Relaxed structures from a DFT study of interstitial H near the interface of amorphous ZrO2 on amorphous SiO2

They can include metastable forms and reference structures, such as a clean host or a free molecule. Learned potentials proposed many of the starting structures, and made any amorphous part.

A periodic cell (HO150Si35Zr40, charge +1), relaxed in r2SCAN:
226
Lattice="11 0 0 0 11 0 0 0 24.5741" pbc="T T T"
O 7.031 3.705 0.08
Zr 8.036 7.381 0.081
Si 8.002 2.393 0.185
Zr 3.261 10.777 0.251
O 0.742 8.69 0.488
O 1.195 3.303 0.554
O 7.048 1.272 0.941
Zr 4.321 7.593 0.913
O 9.311 2.828 1.078
Zr 10.614 4.685 1.163
O 6.237 8.017 1.231
O 1.565 0.3 1.306
Zr 10.767 10.334 1.272
O 9.026 8.738 1.401
O 8.71 5.868 1.453
Zr 7.257 10.104 1.496
O 3.959 0.884 1.894
O 9.058 0.163 2.036
O 3.338 9.252 1.961
Zr 2.239 2.171 2.088
O 0.614 5.967 2.334
O 4.186 3.365 2.494
O 3.435 6.697 2.515
Zr 5.678 1.963 2.71
O 0.234 1.667 3.017
O 7.39 3.04 2.995
O 0.206 9.159 2.991
O 5.828 10.803 2.961
Zr 9.27 1.948 3.137
Zr 7.85 5.029 3.139
O 9.809 4.197 3.245
Zr 1.682 7.716 3.268
O 7.527 9.139 3.327
O 1.708 3.657 3.444
Zr 9.344 8.306 3.444
Zr 3.716 10.486 3.557
Zr 3.9 5.029 3.692
O 5.917 5.476 3.651
O 2.591 1.088 3.993
O 8.315 6.655 4.33
O 8.187 0.636 4.413
Zr 0.353 5.085 4.391
O 10.916 7.187 4.515
O 2.724 8.823 4.599
O 5.396 1.713 4.673
O 2.186 6.049 4.686
Zr 6.71 10.125 4.905
Zr 1.131 2.078 5.026
O 9.969 2.415 5.26
O 4.704 10.215 5.293
O 3.855 3.869 5.4
O 9.207 9.116 5.376
O 7.571 4.408 5.497
O 6.175 8.197 5.544
O 0.264 0.232 5.605
Zr 6.534 6.216 5.705
O 4.478 6.3 5.669
O 1.235 3.928 5.9
Zr 9.207 0.435 6.145
O 10.149 5.361 6.11
Zr 4.168 8.392 6.245
Zr 9.824 7.38 6.342
Zr 4.454 2.162 6.38
Zr 9.007 3.699 6.637
O 2.393 1.579 6.717
Zr 2.775 5.187 6.675
O 7.317 10.687 6.793
O 8.033 6.761 7.145
O 0.484 8.193 7.203
Zr 0.97 10.245 7.156
O 8.389 1.885 7.284
O 2.841 9.651 7.437
O 3.253 7.002 7.649
O 4.861 0.56 7.666
O 5.918 2.878 7.669
O 9.971 10.452 7.825
O 3.423 3.692 8.033
O 5.109 8.774 8.044
O 1.234 5.587 8.069
O 0.106 3.019 8.24
O 5.828 5.716 8.231
Zr 6.779 0.981 8.355
O 8.85 4.259 8.624
Zr 1.905 2.256 8.664
O 1.17 0.355 8.831
Zr 1.639 7.499 8.841
Zr 7.812 6.067 9.093
Zr 3.996 10.355 9.089
Zr 5.162 3.982 9.321
O 9.84 6.577 9.309
Zr 10.883 4.674 9.356
Zr 4.861 7.334 9.445
O 3.492 1.448 9.731
O 8.453 1.091 9.76
O 3.162 8.493 9.804
O 0.425 8.959 9.824
O 6.041 10.489 9.773
Zr 10.209 10.769 9.829
O 6.91 7.641 9.891
O 3.818 5.685 10.129
O 6.033 2.253 10.185
O 6.901 4.64 10.336
O 1.525 3.629 10.512
O 1.084 6.302 10.562
Zr 8.065 2.916 10.666
O 9.076 9.296 10.798
O 9.907 3.806 11.046
O 10.93 1.029 11.132
Zr 10.405 7.656 11.055
Zr 7.054 9.367 11.132
O 5.088 8.295 11.441
O 3.845 10.557 11.452
Zr 4.214 1.586 11.643
O 4.197 3.747 11.589
Zr 2.507 5.225 11.679
O 8.853 6.623 11.921
Zr 0.289 2.678 12.081
H 4.862 4.058 12.224
Si 4.157 9.254 12.368
O 7.383 10.866 12.352
O 2.391 1.884 12.543
O 8.002 2.406 12.555
O 0.424 7.539 12.742
O 5.557 1.604 13.071
O 7.227 8.181 13.12
Si 7.125 1.2 13.212
O 2.88 8.672 13.163
O 1.025 4.393 13.25
O 3.484 5.972 13.25
Si 8.333 6.986 13.388
O 5.189 9.718 13.569
O 0.309 1.892 13.938
Si 1.84 1.419 14.032
O 7.663 5.768 14.201
O 1.984 10.85 14.167
Si 0.044 7.5 14.304
Si 6.177 8.676 14.311
O 9.433 7.693 14.352
Si 2.256 9.327 14.526
O 9.658 4.183 14.558
Si 4.335 6.072 14.622
O 5.389 7.319 14.645
O 7.536 0.943 14.75
Si 0.254 4.561 14.723
O 5.053 4.613 14.787
O 0.434 6.132 15.042
O 0.87 8.68 15.016
O 2.781 2.152 15.096
Si 8.354 4.803 15.319
O 7.085 9.404 15.427
O 3.322 9.228 15.728
O 7.218 3.793 15.905
Si 7.712 10.854 15.913
O 3.527 6.305 16.018
O 0.71 3.821 16.08
Si 5.607 3.875 16.142
O 4.978 2.403 16.399
O 9.255 10.862 16.422
Si 3.433 1.958 16.562
O 8.9 5.675 16.566
O 3.183 0.461 17.07
O 0.368 1.355 17.063
O 6.864 0.264 17.22
Si 3.396 9.883 17.202
Si 0.949 2.867 17.362
O 5.07 4.737 17.421
Si 4.301 6.177 17.451
Si 10.052 0.584 17.645
O 2.556 2.86 17.583
O 5.526 7.216 17.652
O 4.849 9.706 17.806
Si 8.957 5.721 18.175
O 2.405 9.09 18.195
Si 6.207 10.324 18.339
O 9.194 1.723 18.444
O 3.237 6.532 18.616
O 0.236 3.356 18.735
O 10.303 6.466 18.654
O 7.101 9.025 18.714
O 8.786 4.245 18.784
O 7.757 6.53 18.809
O 10.382 10.482 18.784
Si 6.532 7.515 18.882
Si 9.723 3.036 19.245
Si 2.636 7.903 19.282
O 5.962 0.2 19.657
O 1.24 7.565 19.94
Si 10.701 7.175 20.048
O 5.872 7.226 20.329
Si 9.876 10.14 20.289
O 9.876 8.53 20.407
O 3.607 8.444 20.479
O 8.398 10.702 20.632
Si 6.991 0.459 20.862
O 9.633 2.873 20.865
O 7.185 2.046 20.983
O 10.487 6.122 21.273
Si 4.683 7.596 21.349
O 10.889 10.874 21.333
Si 8.316 2.837 21.816
O 3.913 6.289 21.916
O 7.75 4.304 22.181
O 6.273 10.945 22.21
O 5.358 8.482 22.55
Si 0.398 0.336 22.786
O 0.967 1.873 22.786
Si 10.668 6.589 22.816
O 1.04 7.514 22.759
O 5.162 4.216 22.892
O 2.558 4.118 22.96
Si 3.84 5.143 23.075
O 1.691 10.29 23.135
O 8.52 2.059 23.244
Si 6.094 9.748 23.245
Si 6.657 4.62 23.346
O 9.423 7.479 23.284
Si 1.939 2.813 23.705
Si 1.574 8.682 23.702
O 6.751 6.158 23.753
O 10.778 5.382 23.901
O 10.389 0.043 23.989
O 7.49 9.384 23.991
O 3.154 8.638 24.075
O 3.068 1.813 24.317
O 3.881 5.915 24.494
O 5.242 10.277 24.542

A periodic cell (HO150Si35Zr40, charge +1), relaxed in r2SCAN:
226
Lattice="11 0 0 0 11 0 0 0 24.5741" pbc="T T T"
Zr 8.075 7.362 0.077
Si 8.04 2.351 0.212
O 7.056 3.671 0.157
Zr 3.269 10.72 0.257
O 0.772 8.621 0.467
O 1.239 3.26 0.559
O 7.076 1.209 0.922
Zr 4.362 7.555 0.925
O 9.354 2.787 1.095
Zr 10.665 4.654 1.146
O 1.566 0.244 1.33
O 8.773 5.748 1.301
O 6.28 7.998 1.284
Zr 10.785 10.244 1.257
O 9.053 8.666 1.437
Zr 7.296 10.05 1.517
O 3.956 0.819 1.898
O 9.112 0.132 2.036
O 3.347 9.186 1.963
Zr 2.256 2.13 2.105
O 0.588 5.966 2.368
O 4.193 3.286 2.451
O 3.45 6.642 2.509
Zr 5.698 1.895 2.651
Zr 7.845 4.926 2.937
O 5.849 10.752 2.925
O 7.426 2.936 2.972
O 0.242 9.09 3.001
O 0.296 1.674 3.067
Zr 9.322 1.902 3.162
O 9.812 4.166 3.235
Zr 1.728 7.66 3.279
O 1.779 3.683 3.426
O 7.627 9.183 3.383
O 5.907 5.387 3.501
Zr 9.399 8.268 3.524
Zr 3.71 10.441 3.561
Zr 3.854 4.93 3.658
O 2.652 1.092 4.04
O 8.276 6.577 4.084
O 8.277 0.59 4.447
Zr 0.326 5.064 4.413
O 5.484 1.653 4.626
O 10.926 7.138 4.627
O 2.744 8.791 4.597
O 2.198 6.018 4.681
Zr 6.72 10.167 4.902
Zr 1.156 2.063 5.068
O 9.987 2.402 5.283
O 4.713 10.222 5.27
O 3.862 3.84 5.402
O 7.525 4.371 5.432
Zr 6.576 6.239 5.422
O 6.193 8.222 5.448
O 9.293 9 5.487
O 0.317 0.201 5.646
O 4.551 6.26 5.66
O 1.239 3.933 5.893
Zr 9.271 0.392 6.197
O 10.109 5.311 6.165
Zr 4.465 2.086 6.289
Zr 4.219 8.373 6.253
Zr 9.919 7.334 6.513
Zr 8.915 3.669 6.601
O 2.413 1.611 6.736
Zr 2.78 5.201 6.674
O 7.386 10.619 6.793
O 7.942 6.695 7.057
Zr 1.064 10.153 7.162
O 8.402 1.84 7.297
O 0.593 8.137 7.319
O 2.972 9.752 7.297
O 4.918 0.523 7.594
O 5.886 2.832 7.576
O 3.216 7.024 7.607
O 10.069 10.43 7.875
O 5.166 8.716 8.025
O 3.375 3.727 8.071
O 1.234 5.532 8.095
O 0.053 2.946 8.209
Zr 6.791 0.928 8.322
O 5.696 5.646 8.528
O 8.691 4.192 8.636
Zr 1.871 2.24 8.695
O 1.371 0.242 8.872
Zr 7.753 6.074 8.987
Zr 1.724 7.35 9.06
Zr 3.948 10.461 9.06
O 9.752 6.574 9.168
Zr 5.072 3.831 9.256
Zr 10.816 4.629 9.305
Zr 4.845 7.419 9.491
O 8.488 0.921 9.749
O 3.609 1.534 9.667
O 3.158 8.677 9.726
O 6.021 10.487 9.744
O 0.439 8.838 9.909
Zr 10.287 10.653 9.867
O 6.92 7.589 9.963
O 6.196 2.269 10.061
O 3.36 6.128 10.144
O 1.424 3.554 10.448
Zr 8.168 2.741 10.616
O 7.009 4.669 10.592
O 0.845 6.138 10.636
O 9.058 9.251 10.799
O 9.871 3.815 11.014
O 10.927 1.055 11.072
O 4.089 3.791 11.141
Zr 10.318 7.557 11.078
Zr 7.044 9.403 11.118
O 5.065 8.407 11.444
H 6.906 5.068 11.465
O 3.835 10.701 11.47
Zr 4.181 1.775 11.654
Zr 2.534 5.108 11.654
Zr 0.228 2.692 12.083
O 8.811 6.594 12.067
Si 4.137 9.385 12.367
O 7.342 10.871 12.364
O 8.11 2.335 12.529
O 2.375 2.01 12.567
O 0.334 7.72 12.739
O 5.593 1.734 13.011
Si 7.12 1.222 13.204
O 0.964 4.394 13.219
O 3.441 5.939 13.23
O 7.187 8.228 13.167
O 2.878 8.734 13.152
Si 8.303 7.065 13.51
O 5.155 9.806 13.595
O 0.271 1.87 13.922
Si 1.819 1.475 14.041
O 2.026 10.911 14.146
Si 0.015 7.601 14.309
Si 6.106 8.727 14.332
O 7.631 5.872 14.363
O 9.407 7.805 14.441
O 9.599 4.202 14.467
Si 2.27 9.384 14.524
Si 4.279 6.085 14.598
O 5.299 7.37 14.624
Si 0.19 4.612 14.671
O 7.47 0.97 14.757
O 5.035 4.655 14.81
O 0.388 6.185 14.959
O 0.89 8.736 15.036
O 2.734 2.229 15.111
Si 8.347 4.783 15.345
O 7.006 9.444 15.472
O 3.325 9.297 15.741
O 7.181 3.809 15.937
Si 7.653 10.894 15.934
O 0.64 3.875 16.032
O 3.437 6.315 15.981
Si 5.566 3.929 16.168
O 9.201 10.92 16.434
O 4.905 2.471 16.46
Si 3.354 2.027 16.591
O 9.067 5.487 16.6
O 3.055 0.527 17.074
O 0.286 1.438 17.075
Si 3.344 9.957 17.216
O 6.841 0.335 17.253
Si 0.861 2.957 17.34
O 5.049 4.837 17.428
Si 4.184 6.223 17.427
O 2.465 2.944 17.59
Si 9.98 0.658 17.66
O 5.301 7.372 17.662
O 4.782 9.878 17.857
Si 8.908 5.733 18.179
O 2.385 9.108 18.195
Si 6.166 10.418 18.38
O 9.124 1.808 18.455
O 7.613 6.589 18.451
O 3.088 6.502 18.586
O 0.13 3.482 18.692
O 10.196 6.547 18.688
O 7.009 9.08 18.74
Si 6.432 7.566 18.804
O 10.318 10.553 18.797
O 8.681 4.346 18.966
Si 9.655 3.111 19.276
Si 2.589 7.904 19.27
O 5.956 0.289 19.705
O 1.18 7.652 19.945
Si 10.652 7.229 20.069
O 5.898 7.165 20.283
Si 9.849 10.182 20.306
O 9.814 8.572 20.438
O 3.616 8.375 20.451
O 8.389 10.767 20.676
Si 6.98 0.514 20.917
O 9.641 2.88 20.893
O 7.17 2.1 21.06
O 10.482 6.132 21.263
Si 4.714 7.547 21.316
O 10.906 10.871 21.334
Si 8.342 2.858 21.865
O 3.971 6.237 21.915
O 7.805 4.325 22.281
O 6.272 10.958 22.254
O 5.398 8.463 22.493
O 1.09 7.467 22.734
Si 0.421 0.3 22.792
O 0.989 1.835 22.8
Si 10.721 6.543 22.812
O 5.2 4.172 22.945
O 2.603 4.066 22.961
Si 3.874 5.105 23.086
O 1.714 10.245 23.133
Si 6.108 9.717 23.242
O 8.559 2.048 23.271
O 9.479 7.424 23.311
Si 6.678 4.601 23.423
Si 1.978 2.766 23.709
Si 1.615 8.629 23.687
O 6.72 6.141 23.836
O 10.875 5.325 23.874
O 7.507 9.345 23.986
O 10.41 10.987 23.989
O 3.19 8.59 24.07
O 3.094 1.748 24.314
O 3.884 5.886 24.499
O 5.245 10.203 24.549

A periodic cell (HO150Si35Zr40, net moment 1 μB), relaxed in r2SCAN:
226
Lattice="11 0 0 0 11 0 0 0 24.5741" pbc="T T T"
O 7.011 3.695 0.069
Zr 8.016 7.364 0.108
Si 7.969 2.379 0.178
Zr 3.244 10.792 0.255
O 0.677 8.726 0.492
O 1.154 3.294 0.557
O 7.011 1.274 0.948
Zr 4.281 7.605 0.913
O 9.278 2.808 1.067
Zr 10.567 4.683 1.191
O 6.202 8.016 1.203
O 1.55 0.311 1.281
Zr 10.74 10.374 1.313
O 9.003 8.735 1.404
O 8.665 5.885 1.519
Zr 7.23 10.095 1.503
O 3.941 0.894 1.896
O 8.998 0.153 2.045
O 3.331 9.272 1.973
Zr 2.205 2.168 2.094
O 0.585 5.959 2.334
O 4.16 3.385 2.501
O 3.42 6.713 2.52
Zr 5.651 1.972 2.707
O 0.174 1.588 2.991
O 7.354 3.058 3.025
O 0.187 9.171 2.998
O 5.812 10.785 2.968
Zr 9.219 1.944 3.15
O 9.789 4.178 3.251
Zr 7.829 5.057 3.262
Zr 1.673 7.732 3.31
O 7.487 9.083 3.316
O 1.608 3.607 3.422
Zr 9.33 8.294 3.453
Zr 3.719 10.488 3.582
Zr 3.937 5.056 3.711
O 5.909 5.509 3.714
O 2.548 1.067 3.985
O 8.147 0.62 4.418
Zr 0.341 5.081 4.392
O 8.361 6.67 4.415
O 10.937 7.204 4.523
O 5.317 1.681 4.645
O 2.72 8.827 4.621
O 2.186 6.031 4.677
Zr 6.708 10.066 4.91
Zr 1.076 2.049 5.011
O 9.938 2.393 5.242
O 4.702 10.19 5.325
O 3.837 3.85 5.372
O 9.158 9.13 5.367
O 0.216 0.205 5.606
O 7.583 4.443 5.55
O 6.166 8.161 5.611
O 4.443 6.306 5.727
O 1.23 3.896 5.869
Zr 6.522 6.197 5.948
O 10.137 5.369 6.093
Zr 9.178 0.407 6.154
Zr 4.167 8.395 6.333
Zr 4.403 2.122 6.371
Zr 9.817 7.398 6.357
O 2.314 1.479 6.726
Zr 9.05 3.694 6.675
Zr 2.77 5.184 6.66
O 7.286 10.684 6.784
O 8.076 6.837 7.245
O 0.448 8.296 7.2
Zr 0.954 10.367 7.232
O 8.399 1.883 7.299
O 5.904 2.842 7.571
O 2.755 9.585 7.582
O 4.813 0.554 7.694
O 3.308 6.933 7.769
O 1.173 5.675 7.912
O 9.929 10.441 7.859
O 3.412 3.668 7.977
O 0.092 3.082 8.134
O 5.082 8.765 8.094
O 5.892 5.778 8.172
Zr 6.761 0.988 8.324
O 8.879 4.344 8.603
Zr 1.901 2.288 8.659
Zr 1.625 7.575 8.769
O 0.981 0.466 8.929
Zr 7.873 6.131 9.245
Zr 4.061 10.348 9.205
Zr 5.211 3.959 9.26
Zr 10.922 4.717 9.278
O 9.909 6.668 9.29
Zr 4.802 7.276 9.518
O 3.365 1.343 9.722
O 6.134 10.482 9.682
O 8.438 1.076 9.761
O 6.821 7.661 9.915
O 3.147 8.471 9.885
Zr 10.15 10.778 9.903
O 0.435 8.96 9.952
O 6.018 2.25 10.149
O 6.929 4.612 10.313
O 3.929 5.588 10.328
O 1.507 3.56 10.415
O 1.108 6.265 10.38
Zr 8.074 2.9 10.679
O 9.077 9.228 10.838
O 9.932 3.796 10.989
Zr 10.501 7.596 11.092
Zr 7.054 9.401 11.093
O 10.685 0.973 11.382
O 5.079 8.392 11.495
O 4.112 10.73 11.45
Zr 4.144 1.894 11.601
O 8.709 6.476 11.563
Zr 0.37 2.701 11.948
Zr 2.472 5.486 11.909
O 3.773 3.857 12.378
Si 4.23 9.441 12.415
O 7.293 10.877 12.369
O 2.238 1.633 12.572
O 7.933 2.423 12.55
O 0.938 7.042 12.594
O 7.274 8.12 13.044
O 5.485 1.69 13.062
O 1.033 4.385 13.147
Si 8.368 6.896 13.078
O 2.793 9.113 13.075
Si 7.028 1.231 13.205
H 4.188 3.952 13.256
O 3.476 6.349 13.429
O 9.754 7.64 13.548
O 5.237 9.676 13.7
Si 1.712 1.408 14.105
O 0.362 2.332 14.115
O 7.86 5.786 14.105
Si 0.262 7.162 14.066
Si 6.327 8.659 14.309
O 1.315 10.877 14.365
Si 2.057 9.455 14.481
O 7.492 0.98 14.743
O 9.569 3.95 14.693
Si 0.215 4.165 14.67
O 4.928 4.699 14.842
Si 4.37 6.248 14.751
O 5.595 7.324 14.827
O 0.227 5.844 14.931
O 0.926 8.381 14.86
O 2.831 1.901 15.139
Si 8.381 4.831 15.327
O 7.341 9.392 15.332
O 3.15 9.475 15.653
Si 7.841 10.875 15.849
O 7.154 3.934 15.904
O 0.739 3.808 16.183
Si 5.558 3.926 16.153
O 3.58 6.486 16.155
O 9.402 10.949 16.309
O 5.012 2.418 16.361
O 8.861 5.792 16.546
Si 3.497 1.911 16.615
O 0.499 1.32 17.139
O 7.065 0.183 17.228
Si 3.488 9.897 17.162
O 3.348 0.485 17.326
Si 1.029 2.852 17.438
O 5.034 9.623 17.439
O 4.998 4.711 17.467
Si 10.127 0.585 17.621
O 2.642 2.882 17.588
Si 4.28 6.163 17.588
O 5.513 7.143 17.898
Si 9.017 5.755 18.152
O 2.6 9.044 18.197
Si 6.273 10.233 18.242
O 9.26 1.726 18.401
O 10.356 6.517 18.639
O 8.916 4.242 18.668
O 3.181 6.452 18.737
O 0.331 3.289 18.841
O 7.119 8.955 18.768
O 10.363 10.45 18.755
O 7.821 6.469 18.917
Si 6.595 7.449 19.042
Si 9.771 3.022 19.237
Si 2.681 7.894 19.335
O 5.908 0.116 19.542
O 1.239 7.706 19.962
Si 10.718 7.218 20.054
Si 9.84 10.147 20.268
O 9.84 8.539 20.413
O 5.988 7.199 20.517
O 3.693 8.413 20.503
O 8.352 10.706 20.558
Si 6.91 0.395 20.779
O 9.541 2.853 20.839
O 7.087 1.982 20.951
O 10.511 6.145 21.262
O 10.817 10.899 21.331
Si 4.709 7.553 21.435
Si 8.219 2.786 21.783
O 3.881 6.254 21.924
O 7.653 4.255 22.135
O 6.199 10.82 22.105
O 5.303 8.415 22.685
Si 0.343 0.342 22.792
O 0.918 1.878 22.78
Si 10.635 6.589 22.826
O 1.008 7.513 22.791
O 5.109 4.196 22.931
O 2.502 4.118 22.965
Si 3.791 5.126 23.101
O 1.638 10.295 23.113
O 8.442 2.026 23.218
Si 6.617 4.602 23.343
O 9.375 7.47 23.271
Si 6.071 9.726 23.259
Si 1.891 2.808 23.71
O 6.747 6.137 23.742
Si 1.519 8.707 23.719
O 10.719 5.379 23.91
O 10.35 0.061 24.008
O 7.476 9.391 23.991
O 3.098 8.667 24.099
O 3.04 1.816 24.294
O 3.829 5.92 24.503
O 5.229 10.318 24.53

A periodic cell (HO150Si35Zr40, net moment 1 μB), relaxed in r2SCAN:
226
Lattice="11 0 0 0 11 0 0 0 24.5741" pbc="T T T"
O 7.026 3.706 0.062
Zr 8.031 7.372 0.096
Si 7.99 2.392 0.181
Zr 3.268 10.781 0.247
O 1.194 3.297 0.548
O 0.741 8.708 0.502
O 7.033 1.275 0.932
Zr 4.309 7.591 0.915
O 9.3 2.822 1.069
Zr 10.599 4.672 1.173
O 6.228 8.006 1.212
O 1.573 0.308 1.283
Zr 10.767 10.363 1.299
O 9.024 8.741 1.39
O 8.695 5.877 1.479
Zr 7.248 10.108 1.492
O 3.958 0.891 1.888
O 3.354 9.265 1.942
O 9.033 0.163 2.025
Zr 2.232 2.168 2.095
O 0.61 5.952 2.32
O 4.167 3.371 2.503
O 3.426 6.701 2.511
Zr 5.667 1.968 2.723
O 0.209 1.615 2.99
O 7.379 3.047 2.994
O 0.193 9.168 2.99
O 5.824 10.8 2.96
Zr 9.252 1.944 3.142
O 9.803 4.184 3.239
Zr 7.844 5.039 3.192
Zr 1.662 7.71 3.266
O 7.505 9.116 3.304
O 1.651 3.624 3.438
Zr 9.328 8.299 3.429
Zr 3.721 10.483 3.557
Zr 3.911 5.04 3.714
O 5.915 5.476 3.681
O 2.576 1.075 3.982
O 8.168 0.63 4.397
Zr 0.345 5.074 4.392
O 8.335 6.66 4.357
O 10.915 7.188 4.488
O 2.721 8.82 4.568
O 5.368 1.71 4.667
O 2.172 6.042 4.676
Zr 6.707 10.085 4.91
Zr 1.118 2.058 5.027
O 9.966 2.406 5.244
O 9.175 9.129 5.346
O 4.702 10.192 5.288
O 3.811 3.847 5.38
O 7.594 4.415 5.505
O 6.155 8.151 5.522
O 0.249 0.216 5.593
O 4.449 6.269 5.668
Zr 6.515 6.188 5.804
O 1.214 3.91 5.896
Zr 9.194 0.418 6.132
O 10.146 5.369 6.099
Zr 4.137 8.363 6.24
Zr 9.816 7.393 6.315
Zr 4.447 2.151 6.399
O 2.354 1.532 6.73
Zr 9.033 3.691 6.653
Zr 2.761 5.17 6.679
O 7.313 10.673 6.776
O 8.048 6.808 7.155
O 0.441 8.237 7.176
Zr 0.973 10.304 7.19
O 8.383 1.883 7.259
O 2.778 9.546 7.463
O 4.85 0.583 7.648
O 5.913 2.905 7.655
O 3.277 6.963 7.671
O 9.96 10.476 7.827
O 3.417 3.684 8.014
O 1.208 5.613 8.035
O 5.109 8.782 7.981
O 0.121 3.041 8.247
O 5.878 5.707 8.15
Zr 6.763 0.99 8.339
O 8.858 4.272 8.621
Zr 1.923 2.246 8.687
Zr 1.623 7.538 8.788
O 1.123 0.388 8.881
Zr 7.814 6.085 9.092
Zr 4.059 10.265 9.116
Zr 5.177 3.998 9.312
O 9.84 6.585 9.321
Zr 10.899 4.69 9.362
Zr 4.841 7.38 9.455
O 8.485 1.152 9.746
O 6.165 10.537 9.737
O 3.499 1.496 9.766
O 3.109 8.435 9.841
O 0.405 8.977 9.814
Zr 10.18 10.792 9.845
O 6.904 7.647 9.894
O 3.865 5.635 10.136
O 6.038 2.28 10.184
O 6.9 4.665 10.325
O 1.531 3.639 10.525
O 1.097 6.312 10.534
Zr 8.065 2.931 10.67
O 9.067 9.3 10.811
Zr 10.418 7.667 11.046
O 9.914 3.817 11.051
Zr 7.034 9.361 11.116
O 10.895 1.01 11.2
O 5.096 8.242 11.533
O 3.939 10.544 11.465
Zr 4.209 1.594 11.653
O 4.172 3.744 11.687
Zr 2.533 5.258 11.663
O 8.86 6.63 11.916
Zr 0.294 2.685 12.08
H 4.824 4.04 12.341
Si 4.185 9.249 12.41
O 7.364 10.855 12.361
O 2.371 1.825 12.554
O 8.008 2.4 12.557
O 0.44 7.51 12.743
O 5.563 1.618 13.09
O 7.242 8.182 13.145
Si 7.123 1.195 13.21
O 2.863 8.723 13.174
O 1.037 4.386 13.261
O 3.482 6.012 13.262
Si 8.341 6.983 13.383
O 5.187 9.714 13.638
O 0.3 1.937 13.964
Si 1.816 1.421 14.051
O 7.671 5.756 14.19
Si 0.054 7.468 14.302
Si 6.198 8.669 14.335
O 1.9 10.855 14.253
O 9.445 7.668 14.357
Si 2.232 9.333 14.546
O 9.661 4.171 14.58
Si 4.337 6.085 14.626
Si 0.264 4.537 14.726
O 5.413 7.312 14.684
O 7.547 0.936 14.752
O 5.044 4.617 14.789
O 0.868 8.643 15.034
O 2.784 2.147 15.102
O 0.438 6.108 15.056
Si 8.357 4.805 15.319
O 7.112 9.392 15.454
O 3.307 9.228 15.741
O 7.217 3.8 15.909
Si 7.728 10.851 15.914
O 3.529 6.31 16.028
O 0.713 3.815 16.1
Si 5.606 3.878 16.137
O 4.985 2.403 16.398
O 9.273 10.864 16.425
Si 3.442 1.957 16.564
O 8.885 5.688 16.569
O 3.204 0.465 17.09
O 0.389 1.347 17.082
O 6.886 0.259 17.228
Si 3.403 9.885 17.207
Si 0.963 2.862 17.375
O 5.067 4.732 17.423
Si 4.305 6.176 17.455
Si 10.066 0.58 17.65
O 2.57 2.859 17.593
O 5.537 7.203 17.664
O 4.863 9.691 17.791
Si 8.962 5.721 18.176
O 2.414 9.101 18.212
Si 6.217 10.313 18.334
O 9.208 1.719 18.447
O 3.243 6.537 18.621
O 10.309 6.466 18.657
O 7.107 9.014 18.723
O 0.253 3.346 18.752
O 8.803 4.24 18.776
O 7.767 6.52 18.835
O 10.389 10.476 18.789
Si 6.54 7.505 18.895
Si 9.734 3.033 19.248
Si 2.64 7.906 19.289
O 5.958 0.187 19.652
O 1.244 7.564 19.946
Si 10.705 7.172 20.054
O 5.872 7.218 20.338
Si 9.877 10.137 20.293
O 9.879 8.527 20.41
O 3.612 8.447 20.484
O 8.396 10.695 20.624
Si 6.989 0.451 20.855
O 9.631 2.87 20.867
O 7.185 2.038 20.968
O 10.489 6.12 21.278
O 10.88 10.875 21.34
Si 4.682 7.593 21.357
Si 8.309 2.832 21.811
O 3.903 6.289 21.913
O 7.739 4.299 22.162
O 6.272 10.938 22.202
O 5.357 8.48 22.551
Si 0.392 0.335 22.796
O 0.96 1.872 22.782
Si 10.655 6.587 22.826
O 1.026 7.514 22.776
O 5.156 4.218 22.878
O 2.55 4.117 22.952
Si 3.832 5.141 23.072
O 1.685 10.288 23.13
O 8.508 2.054 23.237
Si 6.098 9.745 23.244
Si 6.652 4.621 23.333
O 9.407 7.477 23.281
Si 1.938 2.809 23.702
O 6.753 6.159 23.733
Si 1.565 8.687 23.714
O 10.755 5.375 23.904
O 10.386 0.045 23.998
O 7.492 9.38 23.985
O 3.149 8.635 24.068
O 3.078 1.81 24.289
O 3.875 5.91 24.489
O 5.248 10.282 24.535
